Relaxed structures from a DFT study of interstitial H near the interface of SiO2 on Si0.75Ge0.25(001) strained to Si

They can include metastable forms and reference structures, such as a clean host or a free molecule. Learned potentials proposed many of the starting structures, and made any amorphous part.

A periodic cell (Ge20H7O69Si113, charge +1), relaxed in r2SCAN:
209
Lattice="10.8886 0 0 0 10.8886 0 0.5327 0.1803 30.2467" pbc="T T T"
O 8.324 2.703 0.231
Si 4.411 4.097 0.63
Si 1.583 7.019 0.62
Si 1.271 1.274 0.693
Si 7.457 7.364 0.737
Si 9.13 9.104 0.729
Si 4.004 9.388 0.652
Si 7.25 1.562 0.754
Si 9.438 3.769 0.825
Si 2.829 5.4 1.852
Si 5.589 8.178 1.938
Si 2.805 0.043 1.977
Si 8.32 5.515 1.957
Si 0.086 8.217 1.964
Si 5.684 2.759 2.051
Si 8.29 10.847 2.087
Si 0.043 2.601 2.167
Si 4.222 1.396 3.327
Si 1.489 4.064 3.317
Si 4.196 6.779 3.267
Si 7 4.145 3.393
Si 9.698 6.793 3.369
Si 1.473 9.541 3.353
Si 6.849 9.554 3.402
Si 9.611 1.273 3.514
Si 2.874 2.755 4.704
Ge 5.537 5.441 4.741
Si 2.869 8.167 4.668
Si 8.295 8.182 4.701
Si 8.31 2.751 4.777
Ge 0.138 5.407 4.763
Ge 0.121 10.819 4.84
Ge 5.508 10.904 4.794
Ge 1.52 1.392 6.149
Ge 1.533 6.826 6.137
Ge 6.946 6.838 6.143
Si 4.155 9.497 6.148
Ge 6.932 1.407 6.177
Si 4.189 4.074 6.153
Si 9.659 4.053 6.18
Si 9.607 9.471 6.187
Si 5.548 2.755 7.549
Si 2.87 5.44 7.544
Si 8.303 5.426 7.521
Si 5.546 8.189 7.531
Si 11.001 8.15 7.534
Si 2.844 10.872 7.535
Si 8.294 10.882 7.546
Si 11.015 2.721 7.558
Si 4.185 1.379 8.874
Si 9.639 1.366 8.919
Si 1.513 4.064 8.897
Si 6.948 4.082 8.902
Si 4.207 6.825 8.912
Si 9.65 6.787 8.884
Si 1.476 9.512 8.89
Si 6.917 9.533 8.897
Si 8.295 8.16 10.224
Si 2.882 2.736 10.275
Si 8.3 2.744 10.294
Ge 5.574 5.436 10.297
Ge 11.003 5.4 10.274
Si 2.851 8.197 10.276
Ge 5.526 10.909 10.272
Ge 10.996 10.858 10.302
Ge 1.534 1.37 11.686
Ge 6.892 1.415 11.706
Si 4.219 4.065 11.7
Si 9.656 4.061 11.709
Ge 1.514 6.79 11.676
Ge 6.978 6.83 11.703
Si 9.595 9.47 11.651
Si 4.166 9.565 11.686
Si 10.938 8.101 13.012
Si 5.557 8.236 13.003
Si 8.224 10.823 12.99
Si 11.04 2.718 13.056
Si 2.912 5.431 13.073
Si 8.337 5.43 13.103
Si 2.86 10.902 13.14
Si 5.538 2.78 13.168
Si 9.605 1.288 14.256
Si 1.42 9.428 14.32
Si 1.556 4.058 14.416
Si 4.268 6.885 14.377
Si 6.88 9.529 14.435
Si 6.978 4.135 14.511
Si 9.65 6.798 14.507
Si 4.186 1.417 14.568
Si 10.899 10.752 15.591
Si 8.376 2.651 15.71
Si 2.805 8.157 15.706
Ge 11.093 5.412 15.829
Ge 5.77 5.742 15.849
Si 8.278 8.225 15.808
Ge 5.579 10.915 15.916
Si 3.029 2.974 15.952
O 1.078 0.894 16.291
Si 10.081 3.614 16.991
Si 4.21 4.604 17.093
Si 1.817 6.578 17.135
Si 3.953 9.61 17.104
Si 9.424 9.761 17.107
Si 7.3 1.163 17.162
Si 0.816 2.002 17.446
O 2.323 2.622 17.451
Ge 6.94 7.19 17.499
O 3.031 5.608 17.661
O 8.371 10.907 17.66
H 3.022 10.537 17.805
O 5.021 3.982 18.36
H 9.656 3.982 18.353
O 10.001 8.979 18.431
O 6.806 2.014 18.465
O 1.115 7.227 18.453
Si 5.343 8.573 18.624
O 11.212 1.195 18.762
Si 6.331 3.419 19.113
O 7.56 4.486 19.135
O 9.6 6.431 19.199
Si 10.641 7.687 19.183
Si 8.017 6.04 19.366
O 5.927 9.88 19.456
O 4.786 7.543 19.787
Si 10.934 1.252 20.349
O 5.872 3.146 20.625
O 9.345 1.202 20.721
O 11.048 8.157 20.681
O 0.686 2.632 20.863
O 4.656 0.832 21.024
O 7.732 6.347 20.95
Si 5.64 10.445 20.952
O 0.712 10.801 20.993
O 3.274 3.021 21.229
Si 4.581 7.705 21.391
Si 4.727 2.388 21.468
O 1.599 5.002 21.616
Si 10.939 9.463 21.629
O 7.045 10.921 21.565
O 3.053 7.306 21.742
Si 8.598 0.282 21.838
Si 1.789 3.38 21.765
O 4.934 9.241 21.788
O 9.359 9.742 21.886
O 5.545 6.731 22.248
Si 7.042 6.148 22.403
Si 2.329 6.105 22.543
O 7.008 4.596 22.888
O 5.203 2.585 23.01
O 0.78 9.19 23.041
O 8.722 1.003 23.275
O 1.519 2.853 23.268
O 3.471 5.291 23.357
O 7.801 7.003 23.559
O 1.319 6.704 23.652
Si 6.208 3.548 23.839
H 1.993 3.248 24.006
Si 0.694 8.082 24.205
O 10.067 7.804 24.626
Si 8.064 1.229 24.719
O 7.193 2.594 24.699
O 5.352 4.427 24.907
Si 3.913 5.144 24.888
Si 8.604 7.245 24.936
O 7.15 10.819 25.129
O 2.757 4.198 25.533
O 1.493 8.604 25.508
O 3.986 6.589 25.619
O 8.71 5.827 25.736
O 9.29 1.426 25.761
O 7.904 8.367 25.887
O 5.39 8.853 25.97
Si 6.855 9.573 26.126
H 2.901 10.605 26.17
O 0.749 2.682 26.364
Si 4.541 7.665 26.682
Si 2.169 9.451 26.693
Si 2.023 3.562 26.819
Si 10.145 2.237 26.853
O 9.359 3.618 27.205
Si 8.956 5.192 27.201
O 3.266 8.418 27.431
O 3.096 2.619 27.573
O 5.259 4.176 27.65
O 6.915 10.196 27.633
O 1.611 4.786 27.786
O 5.399 6.856 27.799
O 1.085 9.944 27.787
O 10.162 6.038 27.916
O 5.366 1.469 27.952
O 7.593 5.355 28.048
O 10.355 1.2 28.095
Si 4.549 2.835 28.239
Si 6.018 5.447 28.333
Si 6.16 0.262 28.69
Si 0.556 5.517 28.756
Si 11.006 10.776 28.792
H 3.315 8.405 29.192
O 9.896 9.756 29.397
O 1.37 6.728 29.485
H 7.7 7.321 29.549
O 5.093 10.218 29.51
O 7.215 0.942 29.693
O 4.41 3.119 29.831
O 10.917 4.457 29.841
H 2.339 2.389 29.949
O 5.767 5.364 29.94
O 0.96 0.326 30.097
O 3.331 8.379 30.196

A periodic cell (Ge20H7O69Si113, charge -1), relaxed in r2SCAN:
209
Lattice="10.8886 0 0 0 10.8886 0 0.5327 0.1803 30.2467" pbc="T T T"
Si 3.358 9.697 0.008
O 2.778 8.152 0.056
O 8.332 2.712 0.305
Si 1.642 7.091 0.587
Si 4.396 4.109 0.66
Si 1.193 1.351 0.75
Si 7.26 1.556 0.792
Si 7.347 7.433 0.849
Si 9.1 9.09 0.783
Si 9.407 3.823 0.879
Si 2.791 0.07 1.915
Si 2.845 5.454 1.871
Si 5.48 8.391 1.94
Si 8.281 5.568 1.979
Si 0.085 8.193 1.968
Si 5.683 2.759 2.065
Si 8.281 10.838 2.141
Si 10.902 2.68 2.234
Si 4.283 6.831 3.245
Si 4.228 1.363 3.306
Si 1.54 4.091 3.337
Si 1.495 9.543 3.312
Si 7.009 4.141 3.411
Si 9.707 6.796 3.394
Si 6.875 9.487 3.443
Si 9.618 1.276 3.539
Si 2.901 8.167 4.639
Si 2.906 2.741 4.704
Ge 5.533 5.438 4.743
Si 8.318 2.748 4.8
Ge 0.164 5.412 4.775
Si 8.345 8.19 4.751
Ge 0.153 10.806 4.829
Ge 5.54 10.888 4.786
Ge 1.537 1.388 6.146
Ge 1.56 6.847 6.132
Ge 6.962 6.826 6.144
Si 4.167 9.5 6.139
Ge 6.933 1.403 6.189
Si 4.214 4.062 6.164
Si 9.678 4.057 6.187
Si 9.655 9.474 6.218
Si 2.886 5.44 7.536
Si 8.318 5.428 7.53
Si 5.559 8.187 7.524
Si 2.862 10.871 7.536
Si 0.143 2.718 7.558
Si 5.562 2.75 7.57
Si 0.152 8.154 7.557
Si 8.312 10.883 7.55
Si 4.201 1.372 8.884
Si 9.655 1.365 8.923
Si 1.531 4.064 8.894
Si 6.969 4.078 8.911
Si 4.223 6.824 8.911
Si 9.671 6.788 8.889
Si 1.508 9.512 8.907
Si 6.933 9.525 8.895
Si 8.311 8.157 10.226
Si 2.897 2.735 10.277
Si 8.319 2.741 10.302
Ge 5.59 5.434 10.297
Ge 11.02 5.395 10.276
Si 2.876 8.194 10.288
Ge 5.542 10.898 10.277
Ge 11.012 10.855 10.305
Ge 1.547 1.369 11.69
Ge 6.908 1.409 11.709
Si 4.234 4.064 11.701
Si 9.673 4.059 11.715
Ge 1.529 6.786 11.679
Ge 6.992 6.827 11.705
Si 9.61 9.468 11.654
Si 4.186 9.56 11.697
Si 10.95 8.097 13.015
Si 5.574 8.23 13.011
Si 8.24 10.819 12.998
Si 11.054 2.714 13.061
Si 2.926 5.428 13.076
Si 8.35 5.427 13.106
Si 2.873 10.9 13.143
Si 5.553 2.777 13.168
Si 9.62 1.285 14.265
Si 1.43 9.427 14.322
Si 1.569 4.056 14.419
Si 4.28 6.883 14.382
Si 6.896 9.524 14.441
Si 6.991 4.13 14.513
Si 9.661 6.796 14.51
Si 4.199 1.417 14.568
Si 10.911 10.748 15.598
Si 8.387 2.647 15.717
Si 2.813 8.154 15.709
Ge 11.104 5.408 15.832
Si 8.286 8.216 15.817
Si 3.043 2.974 15.95
Ge 5.783 5.737 15.852
Ge 5.593 10.915 15.915
O 1.091 0.88 16.315
Si 10.093 3.611 16.995
Si 4.22 4.602 17.091
Si 1.825 6.573 17.137
Si 3.966 9.61 17.098
Si 9.431 9.754 17.108
Si 7.31 1.157 17.165
Si 0.832 2.003 17.452
O 2.339 2.622 17.454
Ge 6.948 7.18 17.51
O 3.04 5.604 17.666
O 8.382 10.902 17.668
H 3.04 10.531 17.815
O 5.026 3.974 18.362
H 9.672 3.974 18.362
O 10.008 8.97 18.434
O 6.811 2.003 18.472
O 1.118 7.214 18.46
Si 5.345 8.565 18.616
O 0.354 1.213 18.782
Si 6.329 3.406 19.12
O 7.56 4.472 19.153
O 9.602 6.42 19.206
Si 10.644 7.676 19.186
Si 8.018 6.027 19.384
O 5.933 9.863 19.46
O 4.757 7.54 19.767
Si 10.936 1.246 20.363
O 5.854 3.123 20.624
O 9.339 1.181 20.693
O 11.047 8.146 20.682
O 0.67 2.618 20.919
O 4.648 0.807 21.022
O 7.746 6.324 20.971
Si 5.638 10.424 20.956
O 0.71 10.789 20.994
O 3.259 2.995 21.235
Si 4.565 7.681 21.375
Si 4.714 2.364 21.474
Si 10.937 9.45 21.634
O 7.042 10.908 21.565
O 1.586 4.985 21.666
O 3.042 7.277 21.734
Si 8.598 0.274 21.828
Si 1.787 3.364 21.81
O 4.932 9.213 21.782
O 9.355 9.732 21.876
O 5.524 6.684 22.198
Si 7.018 6.115 22.41
Si 2.339 6.09 22.581
O 6.981 4.559 22.878
O 5.194 2.548 23.011
O 0.786 9.178 23.035
O 8.744 1.023 23.242
O 1.547 2.826 23.311
O 3.482 5.258 23.368
O 7.716 6.976 23.587
O 1.368 6.72 23.698
Si 6.196 3.513 23.85
H 1.983 3.247 24.06
Si 0.671 8.082 24.218
O 10.026 7.735 24.488
Si 8.092 1.213 24.704
O 7.197 2.564 24.684
O 5.34 4.378 24.916
Si 3.918 5.138 24.914
Si 8.585 7.215 24.933
O 7.194 10.783 25.058
O 1.342 8.654 25.549
O 2.741 4.224 25.567
O 4.048 6.604 25.568
O 9.325 1.429 25.722
O 8.707 5.806 25.733
O 7.957 8.369 25.883
O 5.447 8.86 26.005
Si 6.908 9.581 26.127
H 2.78 10.639 26.168
O 0.752 2.682 26.396
Si 4.54 7.683 26.684
Si 2.108 9.463 26.73
Si 10.141 2.228 26.865
Si 2.03 3.557 26.866
O 9.329 3.6 27.186
Si 8.953 5.181 27.213
O 3.233 8.417 27.304
O 3.124 2.605 27.569
O 7.051 10.288 27.574
O 5.28 4.146 27.672
O 1.616 4.76 27.846
O 5.382 6.828 27.777
O 1.026 9.951 27.833
O 10.179 6.012 27.893
O 5.371 1.438 28.014
O 7.59 5.365 28.048
O 10.3 1.183 28.091
Si 4.562 2.811 28.281
Si 6.012 5.443 28.351
Si 6.25 0.245 28.704
Si 0.549 5.514 28.798
Si 10.954 10.784 28.849
H 3.035 10.553 29.244
O 9.857 9.747 29.443
O 1.335 6.717 29.52
O 5.342 10.067 29.499
H 7.676 7.339 29.648
O 7.294 0.99 29.673
O 4.385 3.124 29.86
O 10.861 4.45 29.851
H 2.247 2.449 29.975
O 5.77 5.348 29.95
O 0.817 0.426 30.173

A periodic cell (Ge20H7O69Si113, charge -1), relaxed in r2SCAN:
209
Lattice="10.8886 0 0 0 10.8886 0 0.5327 0.1803 30.2467" pbc="T T T"
Si 1.734 1.012 0.095
O 2.871 8.182 0.18
O 8.391 2.704 0.286
Si 4.386 4.1 0.647
Si 1.696 7.101 0.616
Si 4.018 9.279 0.683
Si 7.301 1.571 0.777
Si 7.487 7.34 0.803
Si 9.136 9.097 0.771
Si 9.562 3.706 0.912
Si 2.866 0.059 1.921
Si 2.802 5.394 1.882
Si 5.706 2.774 2.046
Si 8.387 5.484 1.979
Si 0.112 8.213 1.963
Si 5.622 8.155 2.001
Si 0.201 2.466 2.119
Si 8.316 10.857 2.126
Si 4.214 1.428 3.311
Si 1.438 4.045 3.315
Si 4.195 6.763 3.287
Si 1.47 9.608 3.307
Si 7.012 4.16 3.403
Si 9.712 6.823 3.388
Si 6.862 9.567 3.429
Si 9.641 1.347 3.5
Si 2.859 8.206 4.638
Si 2.865 2.786 4.698
Si 8.306 8.204 4.722
Ge 5.5 0.046 4.789
Si 8.305 2.754 4.787
Ge 0.152 5.433 4.77
Ge 5.534 5.442 4.758
Ge 0.108 10.849 4.824
Ge 1.52 1.405 6.138
Ge 6.947 6.849 6.146
Ge 1.53 6.87 6.134
Si 4.149 9.517 6.135
Ge 6.919 1.43 6.192
Si 4.182 4.081 6.164
Si 9.658 4.076 6.173
Si 9.617 9.499 6.195
Si 11.013 2.738 7.549
Si 8.301 5.438 7.524
Si 2.864 5.469 7.536
Si 5.54 8.206 7.522
Si 11.002 8.177 7.543
Si 2.838 10.887 7.53
Si 8.287 10.9 7.547
Si 5.531 2.767 7.566
Si 4.17 1.392 8.881
Si 9.635 1.386 8.915
Si 1.508 4.084 8.889
Si 6.942 4.096 8.904
Si 4.201 6.845 8.909
Si 9.646 6.805 8.884
Si 1.473 9.534 8.896
Si 6.911 9.547 8.893
Si 8.287 8.175 10.223
Si 2.87 2.754 10.276
Si 8.295 2.759 10.293
Ge 10.997 5.414 10.271
Ge 5.566 5.453 10.294
Si 2.846 8.215 10.277
Ge 5.517 10.92 10.271
Ge 10.987 10.879 10.303
Si 9.588 9.486 11.649
Ge 1.522 1.389 11.69
Ge 6.885 1.426 11.704
Si 4.211 4.081 11.697
Si 9.649 4.076 11.708
Ge 1.507 6.803 11.674
Ge 6.969 6.845 11.702
Si 4.159 9.58 11.688
Si 10.929 8.115 13.008
Si 5.548 8.248 13.004
Si 8.216 10.835 12.992
Si 11.028 2.733 13.058
Si 2.903 5.444 13.073
Si 8.327 5.443 13.101
Si 2.85 10.918 13.139
Si 5.53 2.793 13.164
Si 9.596 1.3 14.259
Si 1.41 9.442 14.318
Si 1.546 4.071 14.415
Si 4.259 6.899 14.378
Si 6.871 9.539 14.436
Si 6.969 4.144 14.508
Si 9.641 6.811 14.502
Si 4.177 1.431 14.566
Si 10.889 10.763 15.59
Si 8.364 2.662 15.712
Si 2.794 8.169 15.707
Ge 11.082 5.424 15.826
Ge 5.762 5.751 15.847
Si 8.266 8.23 15.808
Si 3.018 2.987 15.948
Ge 5.57 10.928 15.914
O 1.07 0.896 16.304
Si 10.07 3.627 16.988
Si 4.2 4.615 17.087
Si 1.807 6.586 17.131
Si 3.949 9.617 17.103
Si 9.411 9.768 17.1
Si 7.29 1.171 17.162
Si 0.806 2.016 17.445
O 2.313 2.635 17.452
Ge 6.937 7.187 17.504
O 3.022 5.619 17.662
O 8.363 10.916 17.662
H 3.024 10.537 17.822
O 5.01 3.989 18.357
H 9.65 3.989 18.355
O 9.987 8.98 18.424
O 6.794 2.018 18.469
O 1.1 7.227 18.452
Si 5.342 8.573 18.612
O 11.199 1.217 18.765
Si 6.312 3.42 19.116
O 7.543 4.485 19.153
O 9.585 6.432 19.205
Si 10.625 7.688 19.178
Si 8.002 6.039 19.392
O 5.934 9.873 19.451
O 4.777 7.543 19.771
Si 10.911 1.26 20.35
O 5.837 3.14 20.62
O 9.32 1.205 20.71
O 11.03 8.16 20.671
O 0.658 2.634 20.881
Si 5.63 10.439 20.943
O 4.634 0.818 20.995
O 7.741 6.325 20.984
O 0.689 10.804 20.98
O 3.242 2.993 21.227
Si 4.571 7.697 21.376
Si 4.699 2.369 21.463
O 1.59 5 21.6
Si 10.918 9.465 21.621
O 7.025 10.932 21.563
O 3.042 7.298 21.714
Si 8.581 0.287 21.836
Si 1.768 3.381 21.778
O 4.925 9.232 21.775
O 9.336 9.743 21.864
O 5.53 6.717 22.221
Si 7.016 6.123 22.428
Si 2.326 6.101 22.532
O 6.957 4.564 22.885
O 5.181 2.54 23
O 0.769 9.191 23.019
O 8.72 1.009 23.264
O 1.499 2.87 23.282
O 3.469 5.276 23.328
O 1.32 6.709 23.629
O 7.733 6.96 23.613
Si 6.17 3.51 23.847
H 1.924 3.296 24.036
Si 0.671 8.079 24.186
O 10.03 7.767 24.518
Si 8.079 1.225 24.727
O 7.17 2.566 24.689
O 5.296 4.367 24.906
Si 3.889 5.151 24.878
Si 8.597 7.22 24.962
O 7.197 10.798 25.13
O 2.684 4.266 25.516
O 4.037 6.608 25.544
O 1.421 8.614 25.488
O 9.321 1.475 25.723
O 8.745 5.819 25.773
O 7.955 8.368 25.91
O 5.442 8.845 25.982
Si 6.894 9.569 26.162
H 2.803 10.621 26.163
O 0.758 2.699 26.412
Si 4.542 7.668 26.669
Si 2.131 9.431 26.695
Si 2.038 3.59 26.844
Si 10.149 2.239 26.879
O 9.353 3.613 27.234
Si 8.99 5.198 27.257
O 3.247 8.402 27.312
O 3.176 2.652 27.484
O 6.981 10.214 27.643
O 5.358 4.114 27.673
O 5.397 6.807 27.749
O 1.656 4.787 27.843
O 1.001 9.886 27.758
O 10.217 6.029 27.937
O 5.379 1.415 28.009
O 10.31 1.151 28.066
O 7.623 5.392 28.088
Si 4.585 2.8 28.257
Si 6.035 5.435 28.348
Si 6.213 0.227 28.754
Si 0.609 5.54 28.823
Si 10.957 10.727 28.789
H 3.113 0.659 29.216
O 9.843 9.729 29.418
O 1.421 6.755 29.515
H 7.687 7.336 29.616
O 5.264 10.116 29.596
O 7.284 0.983 29.687
O 4.377 3.118 29.837
O 10.945 4.483 29.888
O 5.743 5.362 29.944
H 2.073 2.602 29.976
O 0.884 0.325 30.087

A periodic cell (Ge20H7O69Si113, net moment 1 μB), relaxed in r2SCAN:
209
Lattice="10.8886 0 0 0 10.8886 0 0.5327 0.1803 30.2467" pbc="T T T"
O 2.841 8.159 0.126
O 8.322 2.71 0.241
Si 8.839 9.186 0.484
Si 4.398 4.082 0.645
Si 1.728 7.04 0.612
Si 3.937 9.291 0.634
Si 1.219 1.18 0.681
Si 7.34 7.335 0.686
Si 7.226 1.585 0.757
Si 9.452 3.77 0.812
H 10.198 8.65 1.025
Si 2.843 5.374 1.861
Si 8.336 5.54 1.924
Si 5.555 8.177 1.961
Si 2.816 10.896 1.956
Si 0.065 2.594 2.145
Si 5.687 2.763 2.062
Si 8.254 10.844 2.056
Si 0.414 7.985 2.254
Si 4.212 1.383 3.312
Si 1.504 4.048 3.317
Si 4.199 6.755 3.286
Si 7.025 4.153 3.381
Si 9.689 6.773 3.404
Si 6.856 9.529 3.398
Si 9.633 1.245 3.474
Si 1.58 9.56 3.453
Si 2.884 2.742 4.71
Ge 5.561 5.436 4.747
Si 2.93 8.154 4.731
Si 8.305 8.187 4.716
Si 8.334 2.731 4.751
Ge 0.138 5.371 4.773
Ge 0.135 10.822 4.848
Ge 5.511 10.889 4.783
Ge 1.538 6.811 6.138
Ge 1.537 1.385 6.165
Ge 6.944 1.396 6.157
Si 9.673 4.016 6.193
Si 4.208 4.064 6.151
Ge 6.965 6.83 6.156
Si 4.207 9.483 6.196
Si 9.627 9.468 6.195
Si 5.566 2.743 7.544
Si 2.885 5.431 7.542
Si 8.322 5.41 7.524
Si 11.017 8.141 7.539
Si 2.866 10.861 7.545
Si 8.307 10.88 7.544
Si 0.146 2.706 7.578
Si 5.59 8.181 7.566
Si 4.204 1.374 8.877
Si 9.653 1.354 8.926
Si 1.533 4.059 8.904
Si 6.962 4.072 8.902
Si 4.22 6.818 8.917
Si 9.666 6.777 8.888
Si 1.494 9.502 8.895
Si 6.953 9.529 8.917
Si 8.323 8.152 10.238
Si 2.902 2.731 10.281
Si 8.315 2.738 10.297
Ge 5.587 5.427 10.298
Ge 11.023 5.397 10.28
Si 2.867 8.191 10.283
Ge 11.01 10.846 10.306
Ge 5.544 10.903 10.277
Ge 1.548 1.365 11.687
Ge 6.906 1.413 11.712
Si 4.234 4.062 11.706
Si 9.671 4.058 11.711
Ge 1.529 6.787 11.685
Ge 6.99 6.825 11.705
Si 9.617 9.463 11.664
Si 4.181 9.562 11.69
Si 10.956 8.098 13.023
Si 5.571 8.232 13.006
Si 8.239 10.819 12.994
Si 11.055 2.715 13.056
Si 2.927 5.428 13.079
Si 8.35 5.428 13.105
Si 2.874 10.9 13.143
Si 5.553 2.78 13.172
Si 9.619 1.287 14.257
Si 1.435 9.429 14.327
Si 1.568 4.057 14.419
Si 4.281 6.885 14.382
Si 6.893 9.528 14.437
Si 6.99 4.135 14.514
Si 9.66 6.799 14.51
Si 4.197 1.42 14.569
Si 10.911 10.754 15.593
Si 8.389 2.652 15.708
Si 2.819 8.159 15.712
Ge 11.105 5.415 15.829
Si 8.285 8.222 15.813
Ge 5.783 5.744 15.855
Ge 5.594 10.922 15.913
Si 3.039 2.975 15.956
O 1.085 0.897 16.301
Si 10.088 3.623 16.99
Si 4.221 4.605 17.095
Si 1.828 6.579 17.137
Si 3.966 9.622 17.098
Si 9.432 9.762 17.103
Si 7.313 1.168 17.162
Si 0.82 2.012 17.447
O 2.33 2.626 17.457
Ge 6.946 7.194 17.51
O 3.04 5.608 17.664
O 8.381 10.909 17.662
H 3.033 10.548 17.799
O 5.032 3.985 18.364
H 9.655 3.988 18.351
O 10.01 8.978 18.426
O 6.824 2.024 18.464
O 1.119 7.222 18.455
Si 5.347 8.587 18.618
O 11.203 1.215 18.763
Si 6.338 3.421 19.121
O 7.562 4.494 19.163
O 9.604 6.433 19.204
Si 10.646 7.687 19.182
Si 8.02 6.05 19.387
O 5.934 9.885 19.462
O 4.758 7.559 19.765
Si 10.926 1.266 20.351
O 5.867 3.131 20.624
O 9.338 1.214 20.724
O 11.05 8.164 20.675
O 0.68 2.641 20.872
O 4.648 0.826 21.031
O 7.747 6.369 20.971
Si 5.64 10.443 20.96
O 0.709 10.811 20.976
O 3.267 3.021 21.22
Si 4.559 7.704 21.372
Si 4.717 2.385 21.471
O 1.585 5.008 21.618
Si 10.941 9.473 21.619
O 7.042 10.926 21.575
O 3.031 7.313 21.723
Si 8.597 0.289 21.845
Si 1.787 3.389 21.772
O 4.934 9.231 21.784
O 9.361 9.75 21.873
O 5.513 6.701 22.196
Si 7.014 6.151 22.406
Si 2.319 6.114 22.544
O 6.999 4.59 22.863
O 5.193 2.585 23.009
O 0.798 9.205 23.018
O 8.731 1.006 23.28
O 1.529 2.856 23.273
O 3.467 5.289 23.333
O 7.689 7.013 23.601
O 1.325 6.725 23.657
Si 6.203 3.554 23.832
H 1.98 3.262 24.019
Si 0.655 8.098 24.182
O 10.002 7.803 24.468
Si 8.073 1.247 24.727
O 7.197 2.608 24.683
O 5.352 4.44 24.89
Si 3.92 5.176 24.87
Si 8.57 7.276 24.932
O 7.16 10.845 25.139
O 2.761 4.253 25.533
O 4.016 6.635 25.543
O 1.338 8.636 25.526
O 9.299 1.471 25.758
O 8.728 5.88 25.751
O 7.941 8.42 25.901
O 5.418 8.863 25.968
Si 6.859 9.603 26.149
H 2.774 10.643 26.1
O 0.723 2.799 26.312
Si 4.509 7.7 26.661
Si 2.105 9.472 26.676
Si 10.146 2.316 26.837
Si 2 3.648 26.818
O 9.33 3.671 27.197
Si 8.934 5.244 27.225
O 3.219 8.448 27.3
O 3.034 2.672 27.582
O 6.899 10.24 27.643
O 5.227 4.156 27.655
O 1.588 4.886 27.768
O 5.337 6.843 27.772
O 1.042 9.985 27.791
O 5.27 1.449 27.977
O 7.542 5.38 28.021
O 10.12 6.081 27.982
O 10.409 1.312 28.084
Si 4.489 2.835 28.26
Si 5.965 5.45 28.323
Si 6.109 0.268 28.718
Si 0.546 5.57 28.795
Si 10.936 10.821 28.755
O 9.674 9.882 29.189
H 7.528 7.229 29.527
O 1.326 6.757 29.574
O 5.11 10.191 29.552
O 7.17 1.007 29.68
O 10.925 4.429 29.812
H 2.304 2.196 29.86
O 4.345 3.121 29.851
O 5.739 5.342 29.932
O 0.78 0.266 30.161
